Relaxed crystal structures

Rb2Tl2V2O7 (P-3m1), relaxed in r2SCAN+U:
{"group": "P-3m1", "cell": {"a": 6.084, "c": 7.685}, "sites": [["Tl", "2d", "1/3", "2/3", 0.4692], ["Rb", "2d", "1/3", "2/3", 0.9654], ["V", "2c", 0, 0, 0.2353], ["O", "1a", 0, 0, 0], ["O", "6i", 0.1537, 0.8463, 0.7042]]}
